Relaxed structures from a DFT study of interstitial Co at the Frank partial of interstitial type in Si (Fd-3m)

They can include metastable forms and reference structures, such as a clean host or a free molecule. Learned potentials proposed many of the starting structures, and made any amorphous part.

The defect in the dipole's cell (CoSi624, net moment 1 μB), relaxed in r2SCAN:
625
Lattice="20.0514 -20.3168 -0.0005 20.2121 20.3168 -0.0013 0 0 15.3992" pbc="T T T"
Si 25.357 -12.398 0.018
Si 18.649 -9.758 0.017
Si 14.119 -9.158 0.003
Si 20.897 -9.013 0.037
Si 14.133 -6.767 0.041
Si 25.578 6.775 0.044
Si 18.8 9.02 0.038
Si 25.585 9.172 0.002
Si 21.049 9.768 0.016
Si 14.331 12.405 0.022
Si 25.37 -10.056 0.055
Si 27.655 -9.529 0.097
Si 27.648 -7.15 0.111
Si 20.919 -6.662 0.075
Si 29.914 -6.574 0.117
Si 23.197 -5.979 0.095
Si 16.368 -5.896 0.065
Si 23.236 -3.603 0.132
Si 16.381 -3.516 0.116
Si 11.798 -2.808 0.119
Si 18.659 -2.738 0.125
Si 21.047 2.748 0.125
Si 27.908 2.813 0.12
Si 23.33 3.523 0.12
Si 16.456 3.605 0.137
Si 23.34 5.904 0.065
Si 16.499 5.981 0.097
Si 9.779 6.56 0.129
Si 18.779 6.668 0.076
Si 12.043 7.141 0.116
Si 12.038 9.523 0.098
Si 14.321 10.06 0.058
Si 29.927 -4.185 0.154
Si 25.521 -2.901 0.157
Si 18.711 -0.366 0.188
Si 20.987 0.375 0.186
Si 14.168 2.896 0.165
Si 9.759 4.163 0.175
Si 25.502 -0.479 0.262
Si 14.175 0.475 0.277
Si 11.914 -0.293 0.424
Si 27.755 0.282 0.391
Si 8.295 -1.337 1.472
Si 31.282 1.399 1.494
Si 6.007 -1.135 1.598
Si 33.588 1.175 1.643
Si 33.682 -1.087 1.696
Si 5.949 1.126 1.656
Si 3.838 1.954 1.741
Si 37.803 1.981 1.738
Si 22.079 18.347 1.735
Si 19.738 -19.148 1.755
Si 17.562 -15.994 1.839
Si 6.383 -4.765 1.84
Si 8.501 -3.632 1.84
Si 35.799 -1.931 1.756
Si 33.34 4.812 1.843
Si 22.126 16.006 1.835
Si 19.931 19.158 1.755
Si 24.117 -16.064 1.87
Si 19.756 -15.205 1.856
Si 26.442 -13.255 1.943
Si 13.1 -13.182 1.861
Si 19.754 -12.875 1.898
Si 15.278 -12.217 1.887
Si 21.987 -12.15 1.919
Si 15.279 -9.861 1.924
Si 10.811 -9.56 1.887
Si 17.506 -9.013 1.945
Si 10.854 -7.184 1.885
Si 33.318 -4.719 1.899
Si 35.613 -4.236 1.871
Si 31.228 3.712 1.885
Si 6.362 4.737 1.898
Si 28.834 7.239 1.861
Si 22.199 9.026 1.944
Si 28.884 9.614 1.881
Si 24.427 9.883 1.923
Si 17.703 12.156 1.919
Si 24.431 12.242 1.886
Si 19.937 12.883 1.897
Si 26.612 13.226 1.864
Si 13.244 13.268 1.946
Si 19.931 15.215 1.855
Si 28.74 -10.444 2.027
Si 22.005 -9.817 1.959
Si 24.279 -9.196 1.982
Si 30.996 -7.498 2.033
Si 24.295 -6.837 2.016
Si 17.519 -6.652 1.986
Si 26.572 -6.229 2.039
Si 12.978 -6.024 1.969
Si 19.781 -5.882 2.004
Si 12.966 -3.589 2.034
Si 19.811 -3.519 2.045
Si 15.227 -2.733 2.048
Si 24.495 2.737 2.05
Si 19.891 3.527 2.046
Si 19.922 5.891 2.004
Si 26.739 6.021 1.972
Si 13.11 6.207 2.045
Si 22.187 6.664 1.985
Si 15.39 6.828 2.019
Si 8.695 7.494 2.039
Si 15.41 9.192 1.984
Si 17.685 9.819 1.959
Si 10.955 10.441 2.027
Si 26.599 -3.833 2.07
Si 28.875 -3.214 2.104
Si 22.099 -2.793 2.062
Si 22.126 -0.416 2.118
Si 17.572 0.423 2.121
Si 17.601 2.799 2.065
Si 10.793 3.156 2.135
Si 26.773 3.571 2.058
Si 13.073 3.8 2.081
Si 15.305 -0.338 2.175
Si 24.393 0.338 2.17
Si 28.77 -0.807 2.34
Si 10.875 0.719 2.425
Si 8.823 -0.068 3.334
Si 30.736 0.031 3.3
Si 5.029 -1.926 3.545
Si 32.487 -1.551 3.63
Si 2.873 -1.16 3.65
Si 36.791 1.176 3.649
Si 7.149 1.596 3.576
Si 34.637 1.958 3.555
Co 30.433 2.287 3.615
Si 20.752 -18.344 3.684
Si 36.827 -1.138 3.669
Si 2.838 1.153 3.666
Si 18.914 18.356 3.683
Si 20.831 -16.002 3.777
Si 23.048 -15.265 3.798
Si 16.479 -15.221 3.773
Si 23.078 -12.952 3.841
Si 16.437 -12.9 3.81
Si 18.648 -12.098 3.827
Si 11.971 -10.186 3.817
Si 9.706 -6.535 3.802
Si 5.178 -4.215 3.756
Si 9.725 -4.145 3.788
Si 32.235 -3.855 3.821
Si 7.445 3.88 3.82
Si 34.524 4.246 3.762
Si 29.916 4.4 3.844
Si 30.015 6.723 3.792
Si 32.175 7.781 3.796
Si 25.586 9.171 3.849
Si 27.74 10.255 3.815
Si 21.05 12.109 3.825
Si 27.783 12.619 3.794
Si 23.263 12.917 3.806
Si 16.611 12.962 3.84
Si 23.223 15.24 3.766
Si 16.636 15.277 3.797
Si 18.853 16.013 3.775
Si 25.358 -12.397 3.869
Si 25.371 -10.055 3.906
Si 18.649 -9.758 3.868
Si 27.656 -9.527 3.95
Si 14.131 -9.14 3.854
Si 20.896 -9.015 3.888
Si 14.139 -6.755 3.892
Si 20.916 -6.665 3.927
Si 23.193 -5.985 3.946
Si 16.373 -5.89 3.916
Si 28.021 2.696 3.925
Si 23.341 5.903 3.911
Si 16.498 5.981 3.947
Si 18.779 6.668 3.925
Si 25.578 6.775 3.885
Si 18.8 9.02 3.887
Si 12.038 9.523 3.949
Si 21.049 9.768 3.865
Si 14.321 10.059 3.906
Si 14.332 12.404 3.869
Si 27.65 -7.147 3.964
Si 29.914 -6.567 3.974
Si 29.927 -4.173 4.012
Si 23.232 -3.613 3.984
Si 16.384 -3.512 3.966
Si 25.516 -2.922 4.006
Si 11.798 -2.809 3.969
Si 18.662 -2.736 3.975
Si 18.713 -0.364 4.038
Si 20.989 0.376 4.036
Si 21.048 2.748 3.973
Si 14.168 2.896 4.015
Si 23.331 3.52 3.961
Si 16.455 3.605 3.987
Si 9.758 4.163 4.025
Si 9.778 6.56 3.979
Si 12.042 7.142 3.966
Si 25.511 -0.512 4.113
Si 14.175 0.475 4.128
Si 27.781 0.217 4.233
Si 11.913 -0.293 4.275
Si 8.294 -1.337 5.322
Si 6.006 -1.136 5.449
Si 31.448 1.411 5.395
Si 33.724 -1.096 5.538
Si 5.948 1.126 5.506
Si 33.722 1.168 5.486
Si 19.737 -19.147 5.603
Si 35.831 -1.941 5.596
Si 3.838 1.954 5.591
Si 37.803 1.983 5.586
Si 22.079 18.348 5.584
Si 19.93 19.158 5.603
Si 24.117 -16.064 5.72
Si 17.565 -15.992 5.693
Si 19.759 -15.203 5.708
Si 13.098 -13.185 5.725
Si 19.756 -12.872 5.749
Si 15.277 -12.217 5.741
Si 10.812 -9.559 5.744
Si 10.855 -7.183 5.739
Si 6.382 -4.765 5.69
Si 33.322 -4.724 5.745
Si 35.619 -4.243 5.72
Si 8.5 -3.632 5.69
Si 31.202 3.708 5.683
Si 6.362 4.737 5.748
Si 33.319 4.81 5.687
Si 28.837 7.239 5.748
Si 28.887 9.615 5.745
Si 24.431 12.242 5.735
Si 19.938 12.883 5.746
Si 26.611 13.226 5.715
Si 19.932 15.214 5.704
Si 22.126 16.006 5.685
Si 26.443 -13.255 5.793
Si 21.991 -12.146 5.77
Si 15.278 -9.862 5.777
Si 22.01 -9.811 5.81
Si 24.285 -9.187 5.833
Si 17.506 -9.012 5.797
Si 17.519 -6.652 5.838
Si 12.978 -6.023 5.821
Si 26.798 3.551 5.819
Si 26.746 6.009 5.797
Si 22.187 6.663 5.831
Si 22.199 9.026 5.792
Si 15.41 9.192 5.833
Si 17.685 9.82 5.808
Si 24.427 9.883 5.77
Si 17.703 12.156 5.767
Si 13.247 13.264 5.793
Si 28.74 -10.444 5.878
Si 30.998 -7.497 5.885
Si 24.305 -6.825 5.868
Si 26.586 -6.211 5.893
Si 19.781 -5.881 5.855
Si 26.62 -3.805 5.925
Si 12.966 -3.589 5.885
Si 19.812 -3.518 5.896
Si 22.099 -2.792 5.912
Si 15.227 -2.733 5.898
Si 24.508 2.734 5.879
Si 17.601 2.799 5.914
Si 19.891 3.528 5.893
Si 13.072 3.8 5.931
Si 19.923 5.892 5.852
Si 13.11 6.207 5.894
Si 15.39 6.828 5.868
Si 8.695 7.494 5.889
Si 10.955 10.441 5.877
Si 28.901 -3.167 5.975
Si 22.131 -0.415 5.966
Si 15.305 -0.338 6.025
Si 24.4 0.338 6.009
Si 17.572 0.423 5.97
Si 10.793 3.156 5.984
Si 28.816 -0.734 6.248
Si 10.874 0.719 6.275
Si 8.821 -0.068 7.185
Si 30.847 0.081 7.189
Si 5.027 -1.926 7.396
Si 7.147 1.596 7.427
Si 34.675 1.957 7.434
Si 20.751 -18.344 7.534
Si 32.525 -1.575 7.454
Si 2.871 -1.16 7.5
Si 36.834 -1.14 7.521
Si 2.837 1.153 7.516
Si 36.821 1.174 7.514
Si 18.92 18.354 7.535
Si 20.833 -16.002 7.629
Si 23.049 -15.265 7.649
Si 16.47 -15.221 7.621
Si 5.178 -4.215 7.606
Si 9.724 -4.144 7.639
Si 29.963 4.175 7.633
Si 34.513 4.246 7.609
Si 32.126 7.731 7.648
Si 27.781 12.622 7.646
Si 23.223 15.239 7.615
Si 16.639 15.274 7.648
Si 18.856 16.011 7.625
Si 23.08 -12.951 7.692
Si 16.438 -12.899 7.662
Si 25.359 -12.395 7.719
Si 18.649 -12.096 7.678
Si 11.957 -10.222 7.669
Si 18.652 -9.755 7.719
Si 14.118 -9.158 7.705
Si 20.9 -9.009 7.738
Si 14.134 -6.766 7.743
Si 9.705 -6.533 7.654
Si 32.244 -3.867 7.669
Si 7.446 3.88 7.669
Si 29.994 6.565 7.652
Si 25.582 6.767 7.72
Si 18.8 9.02 7.736
Si 25.587 9.167 7.693
Si 21.05 9.767 7.714
Si 27.737 10.26 7.67
Si 21.05 12.109 7.674
Si 14.333 12.403 7.718
Si 23.263 12.917 7.656
Si 16.612 12.96 7.69
Si 25.373 -10.052 7.756
Si 27.658 -9.524 7.799
Si 27.653 -7.143 7.814
Si 20.922 -6.659 7.776
Si 29.918 -6.562 7.825
Si 23.201 -5.973 7.796
Si 16.368 -5.896 7.766
Si 23.244 -3.597 7.834
Si 16.381 -3.516 7.816
Si 11.797 -2.808 7.82
Si 18.66 -2.737 7.825
Si 21.052 2.748 7.817
Si 27.905 2.816 7.803
Si 23.338 3.521 7.796
Si 16.456 3.605 7.836
Si 23.343 5.902 7.756
Si 16.499 5.981 7.796
Si 9.778 6.559 7.829
Si 18.779 6.668 7.774
Si 12.043 7.141 7.816
Si 12.039 9.523 7.799
Si 14.322 10.058 7.756
Si 29.934 -4.167 7.868
Si 25.53 -2.891 7.858
Si 18.713 -0.365 7.887
Si 20.99 0.376 7.882
Si 14.168 2.895 7.864
Si 9.758 4.163 7.875
Si 25.524 -0.47 7.965
Si 14.174 0.475 7.977
Si 11.913 -0.293 8.124
Si 27.787 0.297 8.102
Si 8.293 -1.337 9.172
Si 31.383 1.358 9.176
Si 6.004 -1.135 9.299
Si 33.67 1.154 9.316
Si 35.837 -1.943 9.448
Si 33.729 -1.107 9.381
Si 5.945 1.126 9.357
Si 3.833 1.954 9.444
Si 37.817 1.983 9.45
Si 22.079 18.347 9.436
Si 19.748 -19.148 9.461
Si 17.562 -15.992 9.541
Si 6.381 -4.765 9.541
Si 8.499 -3.632 9.54
Si 31.189 3.656 9.536
Si 33.307 4.791 9.542
Si 22.127 16.005 9.535
Si 19.931 19.157 9.457
Si 24.118 -16.064 9.57
Si 19.757 -15.203 9.557
Si 26.443 -13.254 9.643
Si 13.083 -13.2 9.569
Si 19.757 -12.871 9.599
Si 15.267 -12.226 9.589
Si 21.991 -12.145 9.619
Si 15.274 -9.87 9.626
Si 10.808 -9.567 9.591
Si 17.503 -9.016 9.646
Si 10.854 -7.189 9.588
Si 33.326 -4.727 9.597
Si 35.621 -4.244 9.57
Si 6.363 4.737 9.598
Si 28.842 7.218 9.584
Si 22.199 9.025 9.641
Si 28.887 9.597 9.589
Si 24.429 9.879 9.617
Si 17.703 12.155 9.619
Si 24.431 12.239 9.583
Si 19.938 12.882 9.596
Si 26.61 13.227 9.567
Si 13.249 13.262 9.644
Si 19.932 15.214 9.555
Si 28.741 -10.444 9.727
Si 22.012 -9.81 9.66
Si 24.287 -9.185 9.683
Si 31 -7.496 9.735
Si 24.307 -6.821 9.717
Si 17.518 -6.654 9.687
Si 26.587 -6.205 9.741
Si 12.976 -6.027 9.67
Si 19.78 -5.882 9.704
Si 12.965 -3.591 9.734
Si 19.812 -3.518 9.745
Si 15.226 -2.734 9.748
Si 24.476 2.744 9.739
Si 19.894 3.528 9.74
Si 26.738 3.601 9.72
Si 19.924 5.892 9.701
Si 26.727 6.04 9.661
Si 13.111 6.206 9.744
Si 22.189 6.662 9.679
Si 15.391 6.828 9.719
Si 8.695 7.494 9.739
Si 15.41 9.192 9.683
Si 17.686 9.819 9.659
Si 10.956 10.441 9.727
Si 26.622 -3.798 9.774
Si 28.9 -3.154 9.825
Si 22.1 -2.789 9.761
Si 22.127 -0.412 9.815
Si 17.572 0.423 9.819
Si 17.603 2.8 9.762
Si 10.794 3.156 9.834
Si 13.073 3.8 9.78
Si 15.305 -0.339 9.874
Si 24.394 0.348 9.862
Si 28.816 -0.714 10.107
Si 10.876 0.719 10.124
Si 8.823 -0.067 11.033
Si 30.854 0.087 11.038
Si 5.026 -1.924 11.247
Si 32.525 -1.578 11.299
Si 7.149 1.596 11.275
Si 34.64 1.945 11.267
Si 20.749 -18.344 11.394
Si 2.869 -1.16 11.353
Si 36.829 -1.141 11.376
Si 2.836 1.153 11.372
Si 36.795 1.173 11.357
Si 18.916 18.355 11.388
Si 20.832 -16.002 11.477
Si 23.049 -15.265 11.497
Si 16.467 -15.225 11.47
Si 23.08 -12.951 11.541
Si 16.433 -12.903 11.509
Si 18.645 -12.098 11.527
Si 11.955 -10.226 11.516
Si 9.705 -6.536 11.502
Si 5.176 -4.213 11.456
Si 9.725 -4.146 11.487
Si 32.243 -3.868 11.519
Si 7.446 3.88 11.519
Si 29.969 4.17 11.489
Si 34.51 4.236 11.457
Si 29.991 6.561 11.497
Si 32.124 7.727 11.495
Si 25.584 9.174 11.549
Si 27.741 10.25 11.516
Si 21.05 12.108 11.525
Si 27.783 12.616 11.495
Si 23.263 12.915 11.505
Si 16.612 12.96 11.541
Si 23.223 15.238 11.466
Si 16.639 15.274 11.499
Si 18.855 16.012 11.476
Si 25.359 -12.395 11.568
Si 25.373 -10.052 11.605
Si 18.65 -9.758 11.567
Si 27.658 -9.524 11.648
Si 14.116 -9.16 11.553
Si 20.898 -9.011 11.587
Si 14.133 -6.769 11.591
Si 20.921 -6.66 11.625
Si 23.2 -5.974 11.645
Si 16.367 -5.897 11.615
Si 23.335 5.907 11.611
Si 16.5 5.981 11.647
Si 18.781 6.668 11.625
Si 25.571 6.781 11.585
Si 18.801 9.02 11.587
Si 12.039 9.521 11.647
Si 21.05 9.766 11.564
Si 14.322 10.059 11.607
Si 14.333 12.404 11.571
Si 27.652 -7.143 11.662
Si 29.916 -6.561 11.672
Si 29.933 -4.165 11.714
Si 23.241 -3.598 11.683
Si 16.381 -3.517 11.665
Si 25.527 -2.891 11.707
Si 11.797 -2.809 11.669
Si 18.659 -2.738 11.674
Si 18.71 -0.365 11.736
Si 20.986 0.376 11.732
Si 21.043 2.749 11.672
Si 27.9 2.823 11.659
Si 14.169 2.895 11.714
Si 23.324 3.526 11.661
Si 16.457 3.605 11.685
Si 9.759 4.163 11.725
Si 9.779 6.559 11.679
Si 12.043 7.14 11.665
Si 25.515 -0.468 11.815
Si 14.175 0.474 11.827
Si 11.914 -0.293 11.974
Si 27.773 0.302 11.953
Si 8.295 -1.336 13.021
Si 31.37 1.363 13.029
Si 6.007 -1.135 13.148
Si 33.712 -1.104 13.237
Si 5.951 1.126 13.207
Si 33.658 1.157 13.171
Si 19.725 -19.148 13.313
Si 35.823 -1.94 13.302
Si 3.841 1.954 13.293
Si 37.786 1.979 13.301
Si 22.075 18.348 13.288
Si 19.925 19.157 13.311
Si 24.118 -16.064 13.42
Si 17.563 -15.995 13.387
Si 19.757 -15.205 13.405
Si 13.084 -13.2 13.416
Si 19.755 -12.873 13.447
Si 15.267 -12.226 13.437
Si 10.808 -9.569 13.44
Si 10.854 -7.19 13.436
Si 6.381 -4.764 13.389
Si 35.618 -4.242 13.421
Si 8.5 -3.631 13.388
Si 31.19 3.66 13.397
Si 6.362 4.737 13.447
Si 33.308 4.792 13.39
Si 28.846 7.211 13.434
Si 28.889 9.592 13.439
Si 24.431 12.241 13.435
Si 19.938 12.882 13.447
Si 26.61 13.228 13.412
Si 19.931 15.214 13.406
Si 22.126 16.005 13.385
Si 26.443 -13.255 13.492
Si 21.989 -12.147 13.468
Si 15.274 -9.87 13.474
Si 22.01 -9.812 13.508
Si 24.285 -9.187 13.531
Si 17.502 -9.016 13.495
Si 17.517 -6.655 13.536
Si 12.976 -6.028 13.519
Si 33.322 -4.724 13.45
Si 26.728 6.04 13.515
Si 22.187 6.664 13.535
Si 22.198 9.027 13.494
Si 15.41 9.193 13.534
Si 17.686 9.819 13.509
Si 24.427 9.882 13.472
Si 17.703 12.156 13.47
Si 13.247 13.264 13.495
Si 28.74 -10.445 13.576
Si 30.999 -7.502 13.58
Si 24.304 -6.824 13.566
Si 26.584 -6.209 13.589
Si 19.779 -5.883 13.553
Si 26.618 -3.802 13.621
Si 12.966 -3.591 13.583
Si 19.81 -3.519 13.594
Si 22.097 -2.791 13.61
Si 15.227 -2.734 13.597
Si 24.478 2.743 13.595
Si 17.601 2.799 13.614
Si 19.891 3.528 13.595
Si 26.742 3.6 13.582
Si 13.073 3.8 13.63
Si 19.923 5.892 13.554
Si 13.111 6.207 13.594
Si 15.391 6.828 13.569
Si 8.695 7.493 13.588
Si 10.956 10.438 13.574
Si 28.896 -3.162 13.669
Si 22.121 -0.414 13.664
Si 15.305 -0.339 13.724
Si 24.385 0.346 13.713
Si 17.572 0.423 13.67
Si 10.794 3.156 13.684
Si 28.801 -0.722 13.943
Si 10.876 0.719 13.974
Si 8.824 -0.068 14.884
Si 30.817 0.099 14.891
Si 5.029 -1.926 15.095
Si 7.152 1.596 15.126
Si 34.605 1.944 15.136
Si 20.752 -18.344 15.234
Si 32.497 -1.563 15.157
Si 2.873 -1.16 15.2
Si 36.816 -1.14 15.23
Si 2.838 1.153 15.215
Si 36.768 1.174 15.218
Si 18.906 18.357 15.241
Si 20.831 -16.003 15.326
Si 23.048 -15.266 15.347
Si 16.473 -15.225 15.316
Si 9.705 -6.533 15.35
Si 5.178 -4.215 15.305
Si 9.724 -4.144 15.336
Si 34.516 4.24 15.302
Si 30 6.557 15.348
Si 32.128 7.73 15.343
Si 27.781 12.623 15.34
Si 23.223 15.239 15.315
Si 18.852 16.013 15.326
Si 23.078 -12.953 15.39
Si 16.435 -12.903 15.356
Si 18.647 -12.098 15.375
Si 11.958 -10.223 15.365
Si 32.235 -3.86 15.37
Si 7.446 3.88 15.369
Si 29.985 4.159 15.369
Si 27.737 10.261 15.358
Si 21.05 12.109 15.375
Si 23.263 12.917 15.356
Si 16.611 12.963 15.392
Si 16.635 15.278 15.35
